Relaxed structures: Pnma Ni2Ge(001) on P63mc ZnO(11-20)

3 cells of Ni2Ge(001) on 2 of ZnO(11-20), with [100] along [0001]; the film is strained by +2.9% and −1.4% in the plane and −0.2% along its normal. The learned potential PET-MAD placed the film on the substrate, for up to three pairs of terminations. DFT then relaxed up to 6 Å on each side of the interface, with the rest of the substrate held and the rest of the film rigid, and the same atoms of each slab alone.

The strained slab of Pnma Ni2Ge(001) alone (24 Ge and 48 Ni atoms), relaxed in r2SCAN+rVV10:
72
Lattice="5.2019 0 0 0 11.1961 0 0 0 26.88" pbc="T T F"
Ni 4.067 2.473 6.813
Ni 4.067 6.206 6.814
Ni 4.067 9.937 6.814
Ni 1.311 2.473 7.265
Ni 1.311 6.205 7.266
Ni 1.311 9.938 7.266
Ge 2.71 0.607 7.409
Ge 2.71 4.339 7.409
Ge 2.71 8.072 7.411
Ni 5.013 0.607 8.101
Ni 5.014 4.339 8.101
Ni 5.014 8.072 8.101
Ni 3.247 2.473 9.03
Ni 3.247 6.205 9.031
Ni 3.247 9.938 9.031
Ge 0.414 2.473 9.381
Ge 0.414 6.205 9.381
Ge 0.414 9.938 9.381
Ni 1.799 0.607 10.034
Ni 1.799 4.339 10.034
Ni 1.8 8.071 10.033
Ni 4.402 0.606 10.655
Ni 4.402 4.338 10.655
Ni 4.402 8.07 10.655
Ge 3.011 2.475 11.313
Ge 3.012 6.207 11.314
Ge 3.012 9.939 11.314
Ni 0.675 2.467 11.704
Ni 0.675 6.199 11.704
Ni 0.675 9.931 11.704
Ni 2.378 0.613 12.57
Ni 2.378 4.345 12.57
Ni 2.378 8.076 12.57
Ge 0.048 0.598 12.949
Ge 0.048 4.33 12.949
Ge 0.048 8.062 12.949
Ni 3.885 2.476 13.594
Ni 3.885 6.208 13.594
Ni 3.885 9.94 13.594
Ni 1.283 2.476 14.243
Ni 1.283 6.208 14.243
Ni 1.283 9.94 14.243
Ge 2.647 0.599 14.889
Ge 2.647 4.331 14.889
Ge 2.647 8.063 14.889
Ni 4.971 0.605 15.251
Ni 4.971 4.337 15.251
Ni 4.971 8.069 15.251
Ni 3.271 2.465 16.164
Ni 3.271 6.197 16.164
Ni 3.271 9.929 16.164
Ge 0.418 2.469 16.533
Ge 0.418 6.201 16.533
Ge 0.418 9.933 16.533
Ni 1.773 0.602 17.16
Ni 1.773 4.334 17.16
Ni 1.773 8.066 17.16
Ni 4.403 0.603 17.734
Ni 4.403 4.335 17.734
Ni 4.403 8.067 17.734
Ge 3.153 2.467 18.539
Ge 3.153 6.199 18.539
Ge 3.153 9.931 18.539
Ni 0.755 2.468 18.869
Ni 0.755 6.2 18.869
Ni 0.755 9.932 18.869
Ni 2.397 0.602 19.604
Ni 2.397 4.334 19.604
Ni 2.397 8.066 19.604
Ge 5.125 0.602 20.061
Ge 5.125 4.334 20.061
Ge 5.125 8.066 20.061

The interface (24 Ge, 48 Ni, 56 O and 56 Zn atoms), relaxed in r2SCAN+rVV10:
184
Lattice="5.2019 0 0 0 11.1961 0 0 0 50.4" pbc="T T F"
O 3.242 0.98 7.31
O 0.642 4.628 7.313
O 3.242 6.578 7.31
O 0.642 10.227 7.313
Zn 5.065 0.711 7.556
Zn 2.465 4.895 7.558
Zn 5.065 6.309 7.556
Zn 2.465 10.493 7.558
O 0.631 1.843 8.932
Zn 2.601 1.911 8.881
Zn 0 3.692 8.88
O 3.232 3.761 8.931
O 0.631 7.442 8.932
Zn 2.601 7.509 8.881
Zn 0 9.29 8.88
O 3.232 9.359 8.931
O 3.218 0.95 10.528
O 0.618 4.651 10.529
O 3.218 6.548 10.528
O 0.618 10.249 10.529
Zn 5.193 0.916 10.562
Zn 2.592 4.683 10.564
Zn 5.193 6.514 10.562
Zn 2.592 10.281 10.564
O 0.627 1.866 12.151
Zn 2.603 1.866 12.151
Zn 0.002 3.732 12.151
O 3.228 3.732 12.151
O 0.627 7.464 12.151
Zn 2.603 7.464 12.151
Zn 0.002 9.33 12.151
O 3.228 9.33 12.151
Zn 0.002 0.933 13.767
O 3.228 0.933 13.767
O 0.627 4.665 13.767
Zn 2.603 4.665 13.767
Zn 0.002 6.531 13.767
O 3.228 6.531 13.767
O 0.627 10.263 13.767
Zn 2.603 10.263 13.767
O 0.627 1.866 15.383
Zn 2.603 1.866 15.383
Zn 0.002 3.732 15.383
O 3.228 3.732 15.383
O 0.627 7.464 15.383
Zn 2.603 7.464 15.383
Zn 0.002 9.33 15.383
O 3.228 9.33 15.383
Zn 0.002 0.933 16.999
O 3.228 0.933 16.999
O 0.627 4.665 16.999
Zn 2.603 4.665 16.999
Zn 0.002 6.531 16.999
O 3.228 6.531 16.999
O 0.627 10.263 16.999
Zn 2.603 10.263 16.999
O 0.627 1.866 18.615
Zn 2.603 1.866 18.615
Zn 0.002 3.732 18.615
O 3.228 3.732 18.615
O 0.627 7.464 18.615
Zn 2.603 7.464 18.615
Zn 0.002 9.33 18.615
O 3.228 9.33 18.615
Zn 0.002 0.933 20.231
O 3.228 0.933 20.231
O 0.627 4.665 20.231
Zn 2.603 4.665 20.231
Zn 0.002 6.531 20.231
O 3.228 6.531 20.231
O 0.627 10.263 20.231
Zn 2.603 10.263 20.231
O 0.627 1.866 21.847
Zn 2.603 1.866 21.847
Zn 0.002 3.732 21.847
O 3.228 3.732 21.847
O 0.627 7.464 21.847
Zn 2.603 7.464 21.847
Zn 0.002 9.33 21.847
O 3.228 9.33 21.847
O 3.218 0.91 23.448
Zn 5.188 0.913 23.436
O 0.62 4.697 23.442
Zn 2.591 4.699 23.423
O 3.219 6.557 23.491
Zn 5.197 6.563 23.486
O 0.611 10.248 23.48
Zn 2.585 10.245 23.458
O 0.61 1.893 25.03
O 3.212 3.692 24.993
Zn 5.175 3.756 25.028
Zn 2.579 1.836 25.051
O 0.621 7.452 25.132
Zn 2.599 7.471 25.143
O 3.206 9.33 25.069
Zn 5.171 9.303 25.088
Zn 2.551 4.653 26.548
Zn 5.163 0.936 26.589
O 3.202 0.889 26.67
O 0.597 4.679 26.66
O 3.247 6.46 26.706
Zn 2.547 10.207 26.716
O 0.591 10.293 26.682
Zn 0.011 6.573 26.794
O 3.256 8.999 28.047
O 3.24 3.733 28.104
O 0.674 1.821 28.192
Zn 5.179 3.671 28.206
Zn 2.716 1.898 28.292
O 0.734 7.62 28.299
Zn 5.062 9.67 28.343
Zn 2.781 7.034 28.51
Ni 3.18 4.706 29.777
Ni 3.015 9.077 29.916
Ge 0.809 0.943 29.96
Ni 3.196 0.414 30.069
Ge 0.853 8.146 30.107
Ge 0.879 4.655 30.242
Ni 5.051 10.183 30.818
Ni 4.686 2.707 30.953
Ni 4.638 6.448 30.951
Ni 2.08 2.664 31.309
Ni 2.089 6.475 31.293
Ni 2.129 10.22 31.774
Ge 3.436 4.57 32.094
Ge 3.491 8.333 32.075
Ge 3.497 0.909 32.229
Ni 0.631 0.882 32.514
Ni 0.624 8.28 32.513
Ni 0.642 4.579 32.555
Ni 4.152 2.769 33.433
Ni 4.108 6.447 33.403
Ni 4.157 10.176 33.378
Ge 1.305 2.714 33.755
Ge 1.28 6.458 33.763
Ge 1.197 10.179 33.847
Ni 2.622 4.594 34.412
Ni 2.632 8.331 34.402
Ni 2.622 0.844 34.451
Ni 0.026 0.863 35.101
Ni 0.034 4.598 35.099
Ni 0.024 8.309 35.101
Ge 3.873 2.728 35.724
Ge 3.873 6.46 35.724
Ge 3.873 10.192 35.724
Ni 1.545 2.713 36.103
Ni 1.545 6.445 36.103
Ni 1.545 10.177 36.103
Ni 3.246 0.866 36.98
Ni 3.246 4.598 36.98
Ni 3.246 8.33 36.98
Ge 0.915 0.852 37.359
Ge 0.915 4.584 37.359
Ge 0.915 8.316 37.359
Ni 4.752 2.73 38.004
Ni 4.752 6.462 38.004
Ni 4.752 10.194 38.004
Ni 2.17 2.726 38.601
Ni 2.17 6.458 38.601
Ni 2.17 10.19 38.601
Ge 3.498 0.86 39.335
Ge 3.498 4.592 39.335
Ge 3.498 8.324 39.335
Ni 0.637 0.862 39.651
Ni 0.637 4.594 39.651
Ni 0.637 8.326 39.651
Ni 4.147 2.727 40.57
Ni 4.147 6.459 40.57
Ni 4.147 10.191 40.57
Ge 1.35 2.728 40.862
Ge 1.35 6.46 40.862
Ge 1.35 10.192 40.862
Ni 2.712 0.862 41.757
Ni 2.712 4.594 41.757
Ni 2.712 8.326 41.757
Ni 0.069 0.863 42.111
Ni 0.069 4.595 42.111
Ni 0.069 8.327 42.111
Ge 3.985 2.728 42.965
Ge 3.985 6.46 42.965
Ge 3.985 10.192 42.965
Ni 1.545 2.727 43.072
Ni 1.545 6.459 43.072
Ni 1.545 10.191 43.072

The strained slab of Pnma Ni2Ge(001) alone (24 Ge and 48 Ni atoms), relaxed in r2SCAN+rVV10:
72
Lattice="5.2019 0 0 0 11.1961 0 0 0 26.88" pbc="T T F"
Ni 3.141 0.862 6.914
Ni 3.141 4.596 6.913
Ni 3.142 8.329 6.914
Ge 0.71 0.863 7.016
Ge 0.709 4.596 7.015
Ge 0.71 8.328 7.016
Ni 4.602 2.729 7.855
Ni 4.602 6.462 7.855
Ni 4.604 10.194 7.856
Ni 1.952 2.729 8.22
Ni 1.953 6.462 8.22
Ni 1.955 10.194 8.226
Ge 3.365 0.864 9.117
Ge 3.365 4.595 9.117
Ge 3.365 8.326 9.117
Ni 0.571 0.864 9.429
Ni 0.571 4.595 9.428
Ni 0.571 8.327 9.429
Ni 4.097 2.73 10.323
Ni 4.097 6.461 10.323
Ni 4.095 10.193 10.322
Ge 1.235 2.729 10.657
Ge 1.235 6.461 10.658
Ge 1.233 10.193 10.658
Ni 2.56 4.594 11.35
Ni 2.559 0.862 11.35
Ni 2.559 8.326 11.35
Ni 5.184 0.863 12
Ni 5.184 4.595 12
Ni 5.184 8.327 12
Ge 3.825 2.734 12.626
Ge 3.825 6.466 12.626
Ge 3.825 10.198 12.626
Ni 1.497 2.719 13.006
Ni 1.497 6.451 13.006
Ni 1.497 10.183 13.006
Ni 3.197 0.872 13.883
Ni 3.197 4.604 13.883
Ni 3.197 8.336 13.883
Ge 0.867 0.858 14.262
Ge 0.867 4.59 14.262
Ge 0.867 8.322 14.262
Ni 4.704 2.736 14.907
Ni 4.704 6.468 14.907
Ni 4.704 10.2 14.907
Ni 2.122 2.732 15.504
Ni 2.122 6.464 15.504
Ni 2.122 10.196 15.504
Ge 3.45 0.866 16.238
Ge 3.45 4.598 16.238
Ge 3.45 8.33 16.238
Ni 0.589 0.868 16.554
Ni 0.589 4.6 16.554
Ni 0.589 8.332 16.554
Ni 4.099 2.733 17.473
Ni 4.099 6.465 17.473
Ni 4.099 10.197 17.473
Ge 1.302 2.734 17.765
Ge 1.302 6.466 17.765
Ge 1.302 10.198 17.765
Ni 2.664 0.868 18.66
Ni 2.664 4.6 18.66
Ni 2.664 8.332 18.66
Ni 0.021 0.869 19.014
Ni 0.021 4.601 19.014
Ni 0.021 8.333 19.014
Ge 3.937 2.734 19.868
Ge 3.937 6.466 19.868
Ge 3.937 10.198 19.868
Ni 1.497 2.733 19.975
Ni 1.497 6.465 19.975
Ni 1.497 10.197 19.975

The interface (24 Ge, 48 Ni, 56 O and 56 Zn atoms), relaxed in r2SCAN+rVV10:
184
Lattice="5.2019 0 0 0 11.1961 0 0 0 50.4" pbc="T T F"
O 3.242 0.98 7.267
O 0.642 4.628 7.269
O 3.242 6.578 7.267
O 0.642 10.227 7.269
Zn 5.065 0.711 7.512
Zn 2.465 4.895 7.515
Zn 5.065 6.309 7.512
Zn 2.465 10.493 7.515
Zn 2.601 1.911 8.837
Zn 0 3.692 8.836
Zn 2.601 7.509 8.837
Zn 0 9.29 8.836
O 0.631 1.843 8.888
O 3.232 3.761 8.887
O 0.631 7.442 8.888
O 3.232 9.359 8.887
O 3.218 0.95 10.485
Zn 5.193 0.916 10.518
O 0.618 4.651 10.485
Zn 2.592 4.683 10.52
O 3.218 6.548 10.485
Zn 5.193 6.514 10.518
O 0.618 10.249 10.485
Zn 2.592 10.281 10.52
O 0.627 1.866 12.107
Zn 2.603 1.866 12.107
Zn 0.002 3.732 12.107
O 3.228 3.732 12.107
O 0.627 7.464 12.107
Zn 2.603 7.464 12.107
Zn 0.002 9.33 12.107
O 3.228 9.33 12.107
Zn 0.002 0.933 13.723
O 3.228 0.933 13.723
O 0.627 4.665 13.723
Zn 2.603 4.665 13.723
Zn 0.002 6.531 13.723
O 3.228 6.531 13.723
O 0.627 10.263 13.723
Zn 2.603 10.263 13.723
O 0.627 1.866 15.339
Zn 2.603 1.866 15.339
Zn 0.002 3.732 15.339
O 3.228 3.732 15.339
O 0.627 7.464 15.339
Zn 2.603 7.464 15.339
Zn 0.002 9.33 15.339
O 3.228 9.33 15.339
Zn 0.002 0.933 16.955
O 3.228 0.933 16.955
O 0.627 4.665 16.955
Zn 2.603 4.665 16.955
Zn 0.002 6.531 16.955
O 3.228 6.531 16.955
O 0.627 10.263 16.955
Zn 2.603 10.263 16.955
O 0.627 1.866 18.571
Zn 2.603 1.866 18.571
Zn 0.002 3.732 18.571
O 3.228 3.732 18.571
O 0.627 7.464 18.571
Zn 2.603 7.464 18.571
Zn 0.002 9.33 18.571
O 3.228 9.33 18.571
Zn 0.002 0.933 20.187
O 3.228 0.933 20.187
O 0.627 4.665 20.187
Zn 2.603 4.665 20.187
Zn 0.002 6.531 20.187
O 3.228 6.531 20.187
O 0.627 10.263 20.187
Zn 2.603 10.263 20.187
O 0.627 1.866 21.803
Zn 2.603 1.866 21.803
Zn 0.002 3.732 21.803
O 3.228 3.732 21.803
O 0.627 7.464 21.803
Zn 2.603 7.464 21.803
Zn 0.002 9.33 21.803
O 3.228 9.33 21.803
O 3.231 0.945 23.424
Zn 0.004 0.965 23.435
O 0.614 4.639 23.446
Zn 2.593 4.638 23.439
O 3.224 6.503 23.404
Zn 5.194 6.499 23.383
O 0.636 10.303 23.376
Zn 2.604 10.279 23.402
Zn 5.19 9.348 24.943
Zn 2.601 1.878 25.034
Zn 2.606 7.428 25.021
O 0.636 7.491 24.966
O 3.229 9.29 24.981
O 0.629 1.873 25.067
O 3.199 3.743 25.082
Zn 5.171 3.721 25.076
Zn 5.19 6.546 26.514
O 0.641 10.284 26.538
O 3.276 0.861 26.587
O 3.235 6.485 26.637
Zn 2.603 10.211 26.599
Zn 0.035 0.959 26.71
O 0.594 4.707 26.666
Zn 2.551 4.601 26.766
O 0.77 7.405 28.144
Zn 0.011 9.262 28.067
Zn 2.715 1.67 28.219
O 0.757 2.053 28.203
O 3.279 9.337 28.186
O 3.225 3.564 28.266
Zn 2.801 7.437 28.312
Zn 5.004 4.295 28.378
Ge 0.347 6.66 29.836
Ni 3.225 10.386 29.937
Ge 0.45 2.446 29.976
Ge 0.756 10.419 30.001
Ni 3.293 2.734 30.278
Ni 3.355 6.582 30.465
Ni 5.125 4.603 30.831
Ni 4.93 8.523 31.122
Ni 4.832 0.794 31.231
Ge 2.554 0.856 31.436
Ge 2.577 8.519 31.359
Ge 2.722 4.634 31.475
Ni 1.322 6.53 32.028
Ni 1.341 2.786 32.105
Ni 1.247 10.244 32.267
Ni 3.905 2.784 32.797
Ni 3.837 10.211 32.789
Ni 3.937 6.477 32.858
Ge 0.096 4.634 33.293
Ge 0.045 8.36 33.432
Ge 0.039 0.903 33.498
Ni 2.398 8.341 33.748
Ni 2.393 0.908 33.786
Ni 2.402 4.642 33.794
Ni 0.665 2.808 34.661
Ni 0.673 6.474 34.657
Ni 0.671 10.212 34.714
Ge 2.992 2.774 35.057
Ge 2.986 6.502 35.074
Ge 2.989 10.219 35.051
Ni 4.353 0.9 35.699
Ni 4.353 4.632 35.699
Ni 4.353 8.364 35.699
Ni 1.752 0.901 36.346
Ni 1.752 4.633 36.346
Ni 1.752 8.365 36.346
Ge 0.386 2.777 36.992
Ge 0.386 6.509 36.992
Ge 0.386 10.241 36.992
Ni 3.26 2.763 37.372
Ni 3.26 6.495 37.372
Ni 3.26 10.227 37.372
Ni 4.96 0.915 38.248
Ni 4.96 4.648 38.248
Ni 4.96 8.38 38.248
Ge 2.624 0.901 38.629
Ge 2.624 4.633 38.629
Ge 2.624 8.366 38.629
Ni 1.239 2.773 39.298
Ni 1.239 6.505 39.298
Ni 1.239 10.237 39.298
Ni 3.82 2.773 39.92
Ni 3.82 6.505 39.92
Ni 3.82 10.237 39.92
Ge 0.018 0.907 40.552
Ge 0.018 4.639 40.552
Ge 0.018 8.371 40.552
Ni 2.339 0.907 40.909
Ni 2.339 4.639 40.909
Ni 2.339 8.371 40.909
Ni 0.562 2.773 41.867
Ni 0.562 6.505 41.867
Ni 0.562 10.237 41.867
Ge 2.888 2.773 42.499
Ge 2.888 6.505 42.499
Ge 2.888 10.237 42.499
Ni 4.262 0.907 42.642
Ni 4.262 4.639 42.642
Ni 4.262 8.371 42.642
Ni 1.52 0.909 43.128
Ni 1.52 4.641 43.128
Ni 1.52 8.373 43.128

The strained slab of Pnma Ni2Ge(001) alone (24 Ge and 48 Ni atoms), relaxed in r2SCAN+rVV10:
72
Lattice="5.2019 0 0 0 11.1961 0 0 0 26.88" pbc="T T F"
Ge 0.548 2.777 6.79
Ge 0.547 6.51 6.79
Ge 0.548 10.242 6.79
Ni 3.36 2.777 7.284
Ni 3.36 6.51 7.284
Ni 3.36 10.242 7.284
Ni 4.965 0.912 8.028
Ni 4.965 4.644 8.028
Ni 4.965 8.376 8.028
Ge 2.59 0.912 8.345
Ge 2.59 4.644 8.345
Ge 2.59 8.376 8.345
Ni 1.303 2.778 9.079
Ni 1.303 6.51 9.079
Ni 1.303 10.242 9.079
Ni 3.931 2.777 9.745
Ni 3.931 6.51 9.745
Ni 3.931 10.242 9.745
Ge 0.088 0.911 10.35
Ge 0.088 4.643 10.35
Ge 0.088 8.376 10.35
Ni 2.441 0.912 10.709
Ni 2.441 4.644 10.709
Ni 2.441 8.376 10.709
Ni 0.716 2.777 11.617
Ni 0.716 6.509 11.617
Ni 0.716 10.241 11.617
Ge 3.036 2.778 11.991
Ge 3.036 6.51 11.991
Ge 3.036 10.242 11.991
Ni 4.404 0.91 12.635
Ni 4.404 4.643 12.635
Ni 4.404 8.374 12.635
Ni 1.803 0.911 13.282
Ni 1.803 4.643 13.282
Ni 1.803 8.375 13.282
Ge 0.437 2.787 13.928
Ge 0.437 6.519 13.928
Ge 0.437 10.251 13.928
Ni 3.311 2.773 14.308
Ni 3.311 6.505 14.308
Ni 3.311 10.237 14.308
Ni 5.011 0.926 15.184
Ni 5.011 4.658 15.184
Ni 5.011 8.39 15.184
Ge 2.675 0.912 15.566
Ge 2.675 4.644 15.566
Ge 2.675 8.376 15.566
Ni 1.29 2.783 16.234
Ni 1.29 6.515 16.234
Ni 1.29 10.247 16.234
Ni 3.871 2.783 16.856
Ni 3.871 6.515 16.856
Ni 3.871 10.247 16.856
Ge 0.069 0.917 17.489
Ge 0.069 4.649 17.489
Ge 0.069 8.381 17.489
Ni 2.39 0.917 17.846
Ni 2.39 4.649 17.846
Ni 2.39 8.381 17.846
Ni 0.613 2.783 18.803
Ni 0.613 6.515 18.803
Ni 0.613 10.247 18.803
Ge 2.938 2.784 19.435
Ge 2.938 6.516 19.435
Ge 2.938 10.248 19.435
Ni 4.313 0.918 19.578
Ni 4.313 4.65 19.578
Ni 4.313 8.382 19.578
Ni 1.571 0.919 20.064
Ni 1.571 4.651 20.064
Ni 1.571 8.383 20.064
